Relaxed structures from a DFT study of Ga on Ir's site at the 1/2⟨110⟩ edge dislocation in Ir (Fm-3m)

They can include metastable forms and reference structures, such as a clean host or a free molecule. Learned potentials proposed many of the starting structures, and made any amorphous part.

The defect in the dipole's cell (GaIr743), relaxed in PBEsol with the first 504 atoms held:
744
Lattice="42.242 0 0 0.0701 26.5451 2.3458 0 0 9.383" pbc="T T T"
Ir 19.674 1.133 0.743
Ir 2.668 1.22 0.73
Ir 16.853 1.278 0.72
Ir 5.489 1.352 0.706
Ir 8.315 1.439 0.677
Ir 11.181 1.449 0.669
Ir 14.026 1.4 0.69
Ir 28.224 7.383 0.734
Ir 30.926 7.353 0.733
Ir 33.63 7.372 0.733
Ir 36.332 7.435 0.734
Ir 25.526 7.457 0.736
Ir 39.026 7.532 0.736
Ir 22.84 7.565 0.741
Ir 41.702 7.654 0.747
Ir 33.708 0.748 0.805
Ir 36.507 0.834 0.788
Ir 39.303 0.955 0.769
Ir 42.103 1.085 0.75
Ir 20.177 7.7 0.76
Ir 2.107 7.796 0.775
Ir 17.555 7.863 0.803
Ir 4.707 7.96 0.83
Ir 7.276 8.044 0.896
Ir 9.841 8.022 0.949
Ir 12.414 8.031 0.931
Ir 14.977 8.009 0.867
Ir 6.8 3.602 1.431
Ir 9.733 3.622 1.377
Ir 12.665 3.618 1.392
Ir 26.747 3.003 1.547
Ir 23.969 3.109 1.533
Ir 37.836 3.08 1.538
Ir 21.181 3.238 1.515
Ir 40.616 3.198 1.523
Ir 1.162 3.329 1.503
Ir 18.383 3.382 1.49
Ir 3.962 3.468 1.474
Ir 15.565 3.534 1.456
Ir 34.949 9.616 1.505
Ir 37.622 9.698 1.511
Ir 40.283 9.813 1.522
Ir 0.686 9.95 1.541
Ir 40.096 16.521 1.542
Ir 29.52 2.937 1.554
Ir 32.292 2.931 1.555
Ir 35.063 2.984 1.55
Ir 18.97 10.005 1.554
Ir 3.313 10.1 1.57
Ir 5.931 10.223 1.606
Ir 13.737 10.248 1.623
Ir 16.351 10.158 1.589
Ir 8.541 10.271 1.633
Ir 11.137 10.272 1.638
Ir 0.492 16.664 1.564
Ir 3.149 16.787 1.577
Ir 5.818 16.881 1.584
Ir 8.494 16.936 1.588
Ir 11.169 16.945 1.59
Ir 13.844 16.908 1.586
Ir 8.284 5.759 2.011
Ir 11.192 5.761 1.983
Ir 14.15 5.728 2.069
Ir 17.116 5.632 2.23
Ir 5.264 5.703 2.182
Ir 30.916 5.138 2.314
Ir 25.435 5.249 2.306
Ir 28.178 5.171 2.312
Ir 33.652 5.159 2.313
Ir 36.393 5.227 2.308
Ir 39.138 5.327 2.3
Ir 22.684 5.359 2.296
Ir 41.892 5.447 2.288
Ir 19.923 5.49 2.277
Ir 2.424 5.579 2.26
Ir 36.253 11.873 2.282
Ir 38.904 11.98 2.296
Ir 41.544 12.115 2.315
Ir 1.937 12.261 2.339
Ir 38.68 18.671 2.3
Ir 41.312 18.822 2.337
Ir 40.864 25.39 2.347
Ir 1.424 25.523 2.329
Ir 4.221 25.648 2.309
Ir 18.241 25.573 2.321
Ir 7.017 25.749 2.291
Ir 15.44 25.696 2.301
Ir 9.823 25.798 2.282
Ir 12.638 25.779 2.285
Ir 17.726 12.317 2.352
Ir 4.569 12.395 2.368
Ir 15.094 12.433 2.383
Ir 7.204 12.476 2.398
Ir 9.835 12.503 2.415
Ir 12.462 12.49 2.409
Ir 1.739 18.95 2.353
Ir 4.428 19.056 2.357
Ir 7.128 19.131 2.358
Ir 15.235 19.091 2.356
Ir 9.832 19.166 2.358
Ir 12.534 19.152 2.358
Ir 38.052 25.254 2.368
Ir 6.901 1.404 3.036
Ir 12.611 1.437 3.022
Ir 9.741 1.451 3.015
Ir 35.109 0.785 3.143
Ir 37.904 0.892 3.124
Ir 40.702 1.019 3.105
Ir 21.08 1.062 3.099
Ir 1.263 1.153 3.086
Ir 18.266 1.205 3.077
Ir 4.078 1.289 3.065
Ir 15.44 1.345 3.052
Ir 26.874 7.415 3.08
Ir 29.575 7.362 3.079
Ir 32.278 7.357 3.079
Ir 34.981 7.399 3.079
Ir 24.181 7.507 3.083
Ir 37.68 7.48 3.08
Ir 21.505 7.63 3.094
Ir 40.367 7.59 3.086
Ir 0.788 7.722 3.104
Ir 18.86 7.777 3.123
Ir 3.413 7.877 3.145
Ir 37.529 14.145 3.074
Ir 40.161 14.284 3.102
Ir 0.554 14.429 3.126
Ir 3.196 14.561 3.144
Ir 16.465 14.604 3.149
Ir 0.226 21.094 3.146
Ir 2.979 21.211 3.135
Ir 5.723 21.307 3.128
Ir 13.938 21.339 3.125
Ir 8.463 21.368 3.123
Ir 11.2 21.38 3.123
Ir 16.264 7.949 3.179
Ir 5.994 8.019 3.209
Ir 13.695 8.034 3.247
Ir 5.849 14.661 3.157
Ir 8.505 14.715 3.168
Ir 11.159 14.723 3.171
Ir 13.813 14.687 3.163
Ir 39.701 20.963 3.17
Ir 8.557 8.041 3.273
Ir 11.129 8.018 3.297
Ir 8.262 3.624 3.741
Ir 11.193 3.619 3.722
Ir 19.783 3.308 3.849
Ir 2.56 3.398 3.836
Ir 5.374 3.54 3.803
Ir 16.979 3.456 3.82
Ir 14.134 3.597 3.773
Ir 33.611 9.59 3.849
Ir 30.906 2.926 3.9
Ir 28.134 2.964 3.897
Ir 33.677 2.951 3.899
Ir 36.449 3.028 3.89
Ir 25.36 3.052 3.886
Ir 39.225 3.137 3.877
Ir 22.576 3.172 3.871
Ir 42.009 3.262 3.859
Ir 36.286 9.652 3.853
Ir 38.954 9.752 3.861
Ir 20.285 9.927 3.886
Ir 41.608 9.879 3.876
Ir 2.001 10.024 3.9
Ir 17.659 10.085 3.916
Ir 4.623 10.17 3.934
Ir 38.783 16.446 3.872
Ir 41.413 16.594 3.9
Ir 1.818 16.728 3.917
Ir 4.482 16.838 3.927
Ir 7.156 16.914 3.933
Ir 9.832 16.946 3.935
Ir 12.507 16.933 3.934
Ir 15.18 16.873 3.929
Ir 40.962 23.214 3.93
Ir 1.507 23.342 3.911
Ir 4.286 23.459 3.897
Ir 7.058 23.548 3.886
Ir 15.374 23.501 3.892
Ir 9.83 23.593 3.882
Ir 12.601 23.575 3.884
Ir 15.043 10.213 3.953
Ir 7.238 10.257 3.968
Ir 9.84 10.274 3.984
Ir 12.435 10.265 3.979
Ir 38.165 23.075 3.957
Ir 9.744 5.763 4.33
Ir 6.777 5.737 4.43
Ir 12.648 5.752 4.35
Ir 15.676 5.691 4.517
Ir 24.061 5.301 4.647
Ir 37.765 5.274 4.65
Ir 21.305 5.423 4.634
Ir 40.514 5.385 4.641
Ir 1.031 5.513 4.623
Ir 3.833 5.646 4.58
Ir 18.526 5.561 4.604
Ir 37.58 11.921 4.634
Ir 5.619 25.703 4.646
Ir 14.04 25.745 4.637
Ir 8.418 25.781 4.63
Ir 11.232 25.798 4.628
Ir 29.547 5.148 4.66
Ir 32.284 5.142 4.66
Ir 26.807 5.205 4.655
Ir 35.022 5.188 4.657
Ir 40.225 12.045 4.651
Ir 0.62 12.187 4.672
Ir 3.253 12.332 4.699
Ir 5.886 12.443 4.729
Ir 16.41 12.382 4.713
Ir 13.778 12.468 4.744
Ir 39.99 18.75 4.668
Ir 0.401 18.888 4.692
Ir 3.081 19.006 4.701
Ir 5.777 19.098 4.703
Ir 13.885 19.127 4.703
Ir 8.48 19.154 4.704
Ir 11.183 19.165 4.704
Ir 36.641 25.188 4.726
Ir 39.46 25.323 4.703
Ir 42.266 25.457 4.684
Ir 2.823 25.587 4.665
Ir 16.84 25.638 4.656
Ir 8.52 12.495 4.755
Ir 11.148 12.501 4.761
Ir 19.675 1.132 5.434
Ir 42.103 1.085 5.442
Ir 2.668 1.22 5.422
Ir 16.853 1.279 5.411
Ir 5.489 1.353 5.398
Ir 8.315 1.439 5.369
Ir 11.181 1.449 5.36
Ir 14.027 1.4 5.381
Ir 28.224 7.383 5.425
Ir 30.926 7.353 5.424
Ir 33.63 7.372 5.425
Ir 36.332 7.435 5.425
Ir 25.526 7.457 5.427
Ir 39.026 7.532 5.428
Ir 22.84 7.565 5.433
Ir 41.702 7.653 5.439
Ir 38.845 14.211 5.434
Ir 33.708 0.748 5.496
Ir 36.507 0.834 5.479
Ir 39.303 0.955 5.46
Ir 20.177 7.7 5.451
Ir 2.107 7.796 5.467
Ir 17.555 7.863 5.494
Ir 4.706 7.96 5.521
Ir 41.478 14.357 5.46
Ir 1.874 14.498 5.481
Ir 4.521 14.617 5.497
Ir 7.177 14.694 5.509
Ir 9.832 14.725 5.517
Ir 12.485 14.711 5.514
Ir 15.139 14.652 5.502
Ir 38.296 20.897 5.538
Ir 41.089 21.03 5.501
Ir 1.604 21.155 5.486
Ir 4.352 21.263 5.477
Ir 7.094 21.343 5.471
Ir 15.309 21.3 5.474
Ir 9.832 21.38 5.468
Ir 12.568 21.366 5.469
Ir 7.276 8.044 5.588
Ir 9.841 8.022 5.641
Ir 12.414 8.031 5.622
Ir 14.977 8.009 5.559
Ir 15.564 3.534 6.148
Ir 6.8 3.602 6.122
Ir 9.733 3.622 6.068
Ir 12.665 3.618 6.084
Ir 29.52 2.937 6.245
Ir 32.292 2.931 6.246
Ir 26.747 3.003 6.238
Ir 35.063 2.984 6.241
Ir 23.969 3.109 6.225
Ir 37.836 3.08 6.229
Ir 21.181 3.238 6.207
Ir 40.616 3.198 6.214
Ir 1.162 3.329 6.194
Ir 18.384 3.381 6.181
Ir 3.962 3.468 6.166
Ir 34.949 9.616 6.197
Ir 37.622 9.698 6.203
Ir 40.283 9.813 6.213
Ir 0.686 9.95 6.232
Ir 18.97 10.005 6.245
Ir 40.096 16.521 6.234
Ir 2.897 23.403 6.249
Ir 16.763 23.449 6.244
Ir 5.673 23.508 6.236
Ir 13.988 23.544 6.232
Ir 8.444 23.577 6.229
Ir 11.215 23.592 6.228
Ir 3.313 10.1 6.262
Ir 5.931 10.223 6.298
Ir 13.737 10.248 6.314
Ir 16.351 10.158 6.28
Ir 8.541 10.271 6.324
Ir 11.137 10.272 6.33
Ir 0.492 16.664 6.256
Ir 3.149 16.787 6.269
Ir 5.818 16.881 6.276
Ir 8.494 16.936 6.28
Ir 11.169 16.945 6.281
Ir 13.844 16.908 6.277
Ir 39.565 23.145 6.288
Ir 0.115 23.28 6.266
Ir 8.284 5.759 6.702
Ir 11.192 5.761 6.675
Ir 14.15 5.728 6.76
Ir 17.116 5.632 6.922
Ir 5.264 5.703 6.873
Ir 30.916 5.138 7.006
Ir 25.435 5.249 6.998
Ir 28.178 5.17 7.004
Ir 33.652 5.159 7.005
Ir 36.393 5.227 7
Ir 39.138 5.327 6.992
Ir 22.684 5.359 6.987
Ir 41.892 5.447 6.98
Ir 19.923 5.49 6.968
Ir 2.424 5.579 6.952
Ir 36.253 11.873 6.973
Ir 38.904 11.98 6.988
Ir 41.544 12.115 7.006
Ir 1.936 12.261 7.031
Ir 17.726 12.317 7.043
Ir 38.68 18.671 6.992
Ir 41.312 18.822 7.029
Ir 1.739 18.95 7.044
Ir 4.428 19.056 7.048
Ir 7.128 19.131 7.049
Ir 15.235 19.091 7.048
Ir 9.832 19.166 7.05
Ir 12.534 19.152 7.049
Ir 40.864 25.39 7.039
Ir 1.424 25.523 7.02
Ir 4.221 25.648 7.001
Ir 18.241 25.573 7.013
Ir 7.017 25.749 6.983
Ir 15.441 25.696 6.992
Ir 9.823 25.798 6.973
Ir 12.638 25.779 6.977
Ir 4.569 12.395 7.059
Ir 15.094 12.433 7.075
Ir 7.204 12.476 7.089
Ir 9.835 12.503 7.106
Ir 12.462 12.49 7.101
Ir 38.052 25.254 7.06
Ir 15.44 1.345 7.743
Ir 6.901 1.405 7.728
Ir 12.611 1.437 7.714
Ir 9.741 1.451 7.706
Ir 35.109 0.785 7.834
Ir 37.904 0.892 7.816
Ir 40.702 1.019 7.797
Ir 21.08 1.062 7.791
Ir 1.264 1.153 7.778
Ir 18.266 1.205 7.769
Ir 4.078 1.289 7.756
Ir 26.874 7.415 7.772
Ir 29.575 7.362 7.77
Ir 32.278 7.357 7.77
Ir 34.981 7.399 7.771
Ir 24.181 7.507 7.775
Ir 37.68 7.48 7.772
Ir 21.505 7.63 7.786
Ir 40.367 7.59 7.777
Ir 0.788 7.722 7.796
Ir 18.86 7.777 7.815
Ir 3.413 7.877 7.837
Ir 37.529 14.145 7.766
Ir 40.161 14.284 7.794
Ir 0.554 14.429 7.817
Ir 3.196 14.561 7.835
Ir 16.465 14.604 7.841
Ir 5.849 14.661 7.849
Ir 0.226 21.094 7.838
Ir 2.979 21.211 7.827
Ir 5.723 21.307 7.819
Ir 13.938 21.339 7.817
Ir 8.463 21.368 7.815
Ir 11.2 21.38 7.814
Ir 16.264 7.949 7.87
Ir 5.994 8.019 7.9
Ir 13.695 8.034 7.938
Ir 8.505 14.715 7.86
Ir 11.159 14.723 7.863
Ir 13.813 14.687 7.855
Ir 39.701 20.963 7.862
Ir 8.558 8.041 7.964
Ir 11.129 8.018 7.988
Ir 8.262 3.625 8.433
Ir 11.194 3.619 8.413
Ir 19.783 3.308 8.541
Ir 2.56 3.398 8.527
Ir 5.374 3.54 8.494
Ir 16.979 3.456 8.511
Ir 14.134 3.597 8.465
Ir 33.611 9.59 8.54
Ir 36.286 9.652 8.545
Ir 30.906 2.926 8.592
Ir 28.134 2.964 8.589
Ir 33.677 2.951 8.591
Ir 36.449 3.028 8.582
Ir 25.359 3.052 8.578
Ir 39.225 3.137 8.568
Ir 22.576 3.172 8.562
Ir 42.009 3.262 8.551
Ir 38.954 9.752 8.553
Ir 20.285 9.927 8.577
Ir 41.608 9.879 8.567
Ir 2.001 10.024 8.591
Ir 17.659 10.085 8.608
Ir 4.623 10.17 8.625
Ir 15.043 10.213 8.644
Ir 38.783 16.446 8.564
Ir 41.413 16.594 8.592
Ir 1.818 16.728 8.609
Ir 4.482 16.838 8.619
Ir 7.156 16.914 8.624
Ir 9.832 16.946 8.627
Ir 12.507 16.933 8.625
Ir 15.18 16.873 8.62
Ir 38.165 23.075 8.649
Ir 40.962 23.214 8.622
Ir 1.507 23.342 8.603
Ir 4.286 23.459 8.588
Ir 7.058 23.548 8.577
Ir 15.374 23.501 8.583
Ir 9.83 23.593 8.574
Ir 12.601 23.575 8.575
Ir 7.238 10.257 8.659
Ir 9.84 10.274 8.675
Ir 12.435 10.265 8.671
Ir 9.744 5.764 9.022
Ir 12.648 5.752 9.041
Ir 6.776 5.737 9.122
Ir 15.676 5.691 9.209
Ir 26.807 5.205 9.347
Ir 35.022 5.188 9.348
Ir 24.061 5.301 9.339
Ir 37.765 5.274 9.342
Ir 21.305 5.423 9.326
Ir 40.515 5.385 9.332
Ir 1.031 5.513 9.315
Ir 3.833 5.646 9.271
Ir 18.526 5.561 9.295
Ir 37.58 11.921 9.326
Ir 40.225 12.045 9.342
Ir 16.84 25.638 9.348
Ir 5.619 25.703 9.337
Ir 14.04 25.745 9.329
Ir 8.418 25.781 9.322
Ir 11.232 25.798 9.319
Ir 29.547 5.148 9.351
Ir 32.284 5.142 9.352
Ir 0.62 12.187 9.363
Ir 3.253 12.332 9.39
Ir 5.886 12.443 9.421
Ir 16.41 12.382 9.404
Ir 8.52 12.495 9.446
Ir 13.777 12.468 9.436
Ir 39.99 18.75 9.36
Ir 0.401 18.888 9.384
Ir 3.081 19.006 9.393
Ir 5.777 19.098 9.395
Ir 13.885 19.127 9.395
Ir 8.48 19.154 9.395
Ir 11.183 19.165 9.395
Ir 36.641 25.188 9.417
Ir 39.46 25.323 9.395
Ir 42.266 25.457 9.375
Ir 2.823 25.587 9.356
Ir 11.148 12.501 9.452
Ir 38.845 14.211 10.126
Ir 41.478 14.357 10.152
Ir 1.874 14.498 10.172
Ir 4.521 14.617 10.188
Ir 7.177 14.694 10.201
Ir 9.832 14.725 10.209
Ir 12.485 14.711 10.206
Ir 15.139 14.652 10.194
Ir 38.296 20.897 10.23
Ir 41.089 21.03 10.192
Ir 1.604 21.155 10.178
Ir 4.352 21.263 10.168
Ir 7.094 21.343 10.162
Ir 15.309 21.3 10.166
Ir 9.832 21.38 10.16
Ir 12.568 21.366 10.161
Ir 2.897 23.403 10.941
Ir 16.763 23.449 10.936
Ir 5.673 23.508 10.928
Ir 13.988 23.544 10.924
Ir 8.444 23.577 10.92
Ir 11.215 23.592 10.92
Ir 39.565 23.145 10.979
Ir 0.115 23.28 10.957
Ir 30.896 0.72 0.809
Ir 28.087 0.761 0.803
Ir 25.285 0.859 0.784
Ir 22.487 0.988 0.763
Ir 29.638 16.267 1.448
Ir 32.241 16.254 1.447
Ir 26.925 9.633 1.506
Ir 29.598 9.581 1.502
Ir 32.273 9.577 1.501
Ir 24.257 9.725 1.515
Ir 21.603 9.853 1.529
Ir 27.043 16.285 1.486
Ir 34.851 16.273 1.471
Ir 24.436 16.403 1.514
Ir 37.47 16.373 1.507
Ir 21.813 16.568 1.547
Ir 19.172 16.71 1.569
Ir 16.514 16.827 1.579
Ir 28.354 18.506 2.138
Ir 30.939 18.511 2.122
Ir 33.522 18.475 2.167
Ir 36.09 18.517 2.237
Ir 28.289 11.82 2.269
Ir 30.942 11.797 2.263
Ir 33.596 11.812 2.269
Ir 25.634 11.892 2.285
Ir 22.988 12.015 2.301
Ir 20.355 12.164 2.324
Ir 25.789 18.509 2.304
Ir 23.23 18.713 2.316
Ir 20.594 18.866 2.348
Ir 21.05 25.434 2.341
Ir 17.925 18.993 2.354
Ir 29.527 25.077 2.416
Ir 32.404 25.077 2.422
Ir 35.231 25.132 2.394
Ir 26.696 25.15 2.393
Ir 23.876 25.278 2.359
Ir 29.632 14.029 3.023
Ir 32.259 14.022 3.021
Ir 34.892 14.054 3.042
Ir 26.687 0.803 3.14
Ir 23.887 0.922 3.12
Ir 27.001 14.061 3.053
Ir 24.37 14.174 3.081
Ir 21.74 14.328 3.11
Ir 19.108 14.479 3.133
Ir 19.434 21.14 3.145
Ir 16.683 21.254 3.133
Ir 29.491 0.735 3.153
Ir 32.306 0.727 3.154
Ir 36.879 20.834 3.23
Ir 25.03 20.859 3.229
Ir 22.201 21.003 3.169
Ir 28.023 20.782 3.396
Ir 30.967 20.763 3.446
Ir 33.872 20.767 3.402
Ir 28.261 9.601 3.85
Ir 30.935 9.574 3.846
Ir 28.352 16.267 3.809
Ir 30.948 16.252 3.792
Ir 33.548 16.254 3.803
Ir 36.162 16.313 3.835
Ir 25.59 9.673 3.856
Ir 22.928 9.786 3.867
Ir 25.74 16.327 3.852
Ir 23.122 16.481 3.881
Ir 20.494 16.64 3.907
Ir 17.845 16.772 3.921
Ir 20.945 23.258 3.927
Ir 18.155 23.391 3.907
Ir 29.497 22.903 4.045
Ir 35.337 22.937 3.994
Ir 26.574 22.957 3.991
Ir 23.743 23.109 3.955
Ir 32.424 22.901 4.056
Ir 29.666 18.506 4.467
Ir 32.243 18.496 4.476
Ir 34.807 18.48 4.546
Ir 29.617 11.802 4.611
Ir 32.269 11.798 4.611
Ir 34.924 11.837 4.621
Ir 24.31 11.947 4.638
Ir 26.961 11.858 4.619
Ir 27.1 18.495 4.551
Ir 24.527 18.62 4.632
Ir 37.381 18.587 4.616
Ir 21.67 12.086 4.658
Ir 19.04 12.242 4.683
Ir 21.918 18.793 4.681
Ir 19.264 18.933 4.696
Ir 16.582 19.046 4.702
Ir 25.281 25.213 4.721
Ir 22.458 25.361 4.698
Ir 19.645 25.504 4.677
Ir 28.109 25.1 4.755
Ir 30.962 25.072 4.768
Ir 33.82 25.093 4.756
Ir 28.319 14.042 5.381
Ir 30.947 14.021 5.363
Ir 33.575 14.032 5.375
Ir 25.683 14.112 5.416
Ir 36.211 14.092 5.404
Ir 23.054 14.251 5.441
Ir 30.9 0.723 5.502
Ir 28.087 0.762 5.494
Ir 25.288 0.859 5.476
Ir 22.486 0.99 5.455
Ir 20.425 14.406 5.469
Ir 17.788 14.546 5.488
Ir 23.606 20.931 5.538
Ir 20.816 21.075 5.501
Ir 18.059 21.2 5.485
Ir 26.526 20.814 5.662
Ir 35.396 20.793 5.659
Ir 29.512 20.769 5.772
Ir 32.399 20.758 5.79
Ir 29.655 16.248 6.148
Ir 32.248 16.25 6.142
Ir 26.925 9.634 6.197
Ir 29.599 9.582 6.193
Ir 32.272 9.579 6.193
Ir 24.256 9.725 6.206
Ir 21.604 9.856 6.221
Ir 27.05 16.293 6.174
Ir 34.854 16.274 6.162
Ir 24.434 16.404 6.215
Ir 37.471 16.373 6.199
Ir 21.815 16.567 6.245
Ir 19.173 16.71 6.261
Ir 16.514 16.827 6.271
Ir 25.161 23.027 6.318
Ir 36.758 23.005 6.318
Ir 22.346 23.184 6.284
Ir 19.549 23.326 6.262
Ir 28.03 22.915 6.372
Ir 30.96 22.908 6.403
Ir 33.893 22.9 6.374
Ir 28.396 18.486 6.808
Ir 30.951 18.508 6.805
Ir 25.84 18.537 6.936
Ir 33.526 18.478 6.856
Ir 36.092 18.519 6.928
Ir 28.288 11.819 6.961
Ir 30.938 11.805 6.957
Ir 33.595 11.813 6.961
Ir 25.636 11.888 6.976
Ir 22.992 12.023 6.995
Ir 20.355 12.164 7.016
Ir 23.253 18.715 7.007
Ir 20.601 18.866 7.032
Ir 17.929 18.994 7.046
Ir 21.05 25.433 7.033
Ir 26.693 25.149 7.083
Ir 29.529 25.083 7.111
Ir 32.399 25.074 7.109
Ir 35.231 25.132 7.086
Ir 23.871 25.285 7.056
Ir 29.633 14.025 7.717
Ir 32.26 14.024 7.714
Ir 27.002 14.074 7.741
Ir 34.892 14.056 7.734
Ir 29.49 0.733 7.844
Ir 32.308 0.73 7.847
Ir 26.687 0.804 7.832
Ir 23.888 0.921 7.811
Ir 24.367 14.166 7.77
Ir 21.741 14.331 7.803
Ir 19.109 14.48 7.824
Ir 19.438 21.139 7.837
Ir 16.683 21.254 7.824
Ir 36.881 20.834 7.922
Ir 25.014 20.853 7.909
Ir 22.205 21.002 7.862
Ir 28.103 20.788 8.091
Ir 30.943 20.76 8.138
Ir 33.875 20.769 8.092
Ir 28.261 9.601 8.541
Ir 30.936 9.574 8.537
Ir 25.59 9.673 8.548
Ir 25.743 16.315 8.539
Ir 28.343 16.267 8.499
Ir 30.943 16.259 8.485
Ir 33.546 16.254 8.494
Ir 36.16 16.316 8.527
Ir 22.928 9.785 8.558
Ir 23.133 16.494 8.574
Ir 20.497 16.64 8.598
Ir 17.846 16.774 8.613
Ir 23.752 23.108 8.648
Ir 20.948 23.257 8.618
Ir 18.156 23.39 8.599
Ir 26.587 22.938 8.683
Ir 32.413 22.898 8.742
Ir 35.341 22.936 8.685
Ir 29.524 22.925 8.757
Ir 29.625 18.519 9.169
Ir 32.226 18.494 9.169
Ir 34.792 18.482 9.235
Ga 27.105 18.555 9.213
Ir 29.615 11.802 9.303
Ir 32.268 11.799 9.303
Ir 34.924 11.837 9.312
Ir 24.31 11.947 9.331
Ir 26.961 11.856 9.314
Ir 21.669 12.086 9.349
Ir 24.589 18.631 9.339
Ir 37.377 18.588 9.308
Ir 19.04 12.241 9.374
Ir 21.937 18.795 9.371
Ir 19.282 18.933 9.388
Ir 16.587 19.047 9.393
Ir 28.104 25.104 9.443
Ir 33.819 25.091 9.445
Ir 25.286 25.211 9.411
Ir 22.457 25.361 9.39
Ir 19.646 25.504 9.368
Ir 30.97 25.08 9.464
Ir 28.317 14.042 10.072
Ir 30.943 14.024 10.056
Ir 33.574 14.034 10.067
Ir 25.686 14.115 10.102
Ir 36.21 14.092 10.095
Ir 23.056 14.25 10.131
Ir 20.427 14.406 10.16
Ir 17.788 14.546 10.179
Ir 23.606 20.931 10.23
Ir 20.819 21.074 10.191
Ir 18.058 21.199 10.175
Ir 26.48 20.78 10.336
Ir 35.394 20.792 10.351
Ir 29.519 20.776 10.481
Ir 32.407 20.755 10.475
Ir 25.161 23.028 11.008
Ir 36.757 23.004 11.01
Ir 22.344 23.183 10.977
Ir 19.549 23.326 10.954
Ir 28.012 22.905 11.052
Ir 30.979 22.908 11.103
Ir 33.89 22.901 11.062
